Relaxed crystal structures

CaHfN2 (Fd-3m), relaxed in r2SCAN:
{"group": "Fd-3m", "origin": 2, "cell": {"a": 9.394}, "sites": [["Ca", "16c", 0, 0, 0], ["Hf", "16d", 0.5, 0.5, 0.5], ["N", "32e", 0.2619, 0.2619, 0.2619]]}

Lu2Hf3N6 (C2/m), relaxed in PBEsol:
{"group": "C2/m", "cell": {"a": 5.584, "b": 9.622, "c": 5.655, "beta": 109.17}, "sites": [["Lu", "4g", 0, 0.169, 0], ["Hf", "2c", 0, 0, 0.5], ["Hf", "4h", 0, 0.6627, 0.5], ["N", "4i", 0.2428, 0, 0.2803], ["N", "8j", 0.2683, 0.3237, 0.2741]]}
